Relaxed crystal structures

Be4Si2O7(OH)2 (Imm2), relaxed in r2SCAN+rVV10:
{"group": "Imm2", "cell": {"a": 7.89, "b": 9.198, "c": 4.6}, "sites": [["Be", "8e", 0.1882, 0.1704, 0], ["H", "4c", 0.3431, 0, 0.1622], ["Si", "4d", 0, 0.1687, 0.5086], ["O", "2a", 0, 0, 0.5924], ["O", "4c", 0.2482, 0, 0.0312], ["O", "4d", 0, 0.1949, 0.1607], ["O", "8e", 0.1693, 0.2325, 0.6651]]}

Si2O3(OH)2 (C2), relaxed in r2SCAN+rVV10:
{"group": "C2", "cell": {"a": 8.727, "b": 4.807, "c": 10.685, "beta": 112.91}, "sites": [["Si", "4c", 0.1267, 0.4697, 0.274], ["Si", "4c", 0.28, 0.7616, 0.0915], ["O", "4c", 0.2923, 0.288, 0.3552], ["O", "4c", 0.0997, 0.6824, 0.3822], ["O", "4c", 0.9649, 0.2719, 0.2089], ["O", "4c", 0.1526, 0.6367, 0.1527], ["O", "4c", 0.2205, 0.0703, 0.0334], ["H", "4c", 0.9842, 0.7439, 0.3604], ["H", "4c", 0.3133, 0.2324, 0.4496]]}

Si2O3(OH)2 (P21), relaxed in r2SCAN+rVV10:
{"group": "P2_1", "cell": {"a": 4.934, "b": 4.936, "c": 8.805, "beta": 105.64}, "sites": [["Si", "2a", 0.0956, 0.5865, 0.1032], ["Si", "2a", 0.6924, 0.5, 0.3102], ["O", "2a", 0.0443, 0.3749, -0.0414], ["O", "2a", 0.9564, 0.4709, 0.2366], ["O", "2a", 0.4284, 0.6282, 0.179], ["O", "2a", 0.7894, 0.707, 0.4596], ["O", "2a", 0.5826, 0.2117, 0.3603], ["H", "2a", 0.7105, 0.0601, 0.3984], ["H", "2a", 0.6775, 0.7006, 0.5365]]}

BeSiO2(OH)2 (P21), relaxed in r2SCAN+rVV10:
{"group": "P2_1", "cell": {"a": 4.513, "b": 7.121, "c": 4.599, "beta": 90.05}, "sites": [["Si", "2a", 0.6801, 0.625, 0.759], ["Be", "2a", 0.1787, 0.8615, 0.7417], ["O", "2a", 0.3709, 0.6961, 0.8877], ["O", "2a", 0.8717, 0.791, 0.6163], ["O", "2a", 0.1077, 0.0244, 0.9905], ["O", "2a", 0.6083, 0.4623, 0.5102], ["H", "2a", 0.3968, 0.4162, 0.4895], ["H", "2a", 0.8986, 0.076, 1.0044]]}

Si3O4(OH)4 (C2), relaxed in r2SCAN+rVV10:
{"group": "C2", "cell": {"a": 8.321, "b": 5.067, "c": 7.99, "beta": 95.65}, "sites": [["Si", "2a", 0, 0.97, 0], ["Si", "4c", 0.757, 0.7489, 0.227], ["O", "4c", 0.7472, 0.0273, 0.3254], ["O", "4c", 0.8389, 0.5315, 0.3596], ["O", "4c", 0.5786, 0.6516, 0.1527], ["O", "4c", 0.8624, 0.7876, 0.0694], ["H", "4c", 0.8232, 0.3448, 0.3283], ["H", "4c", 0.7008, 0.0281, 0.4344]]}
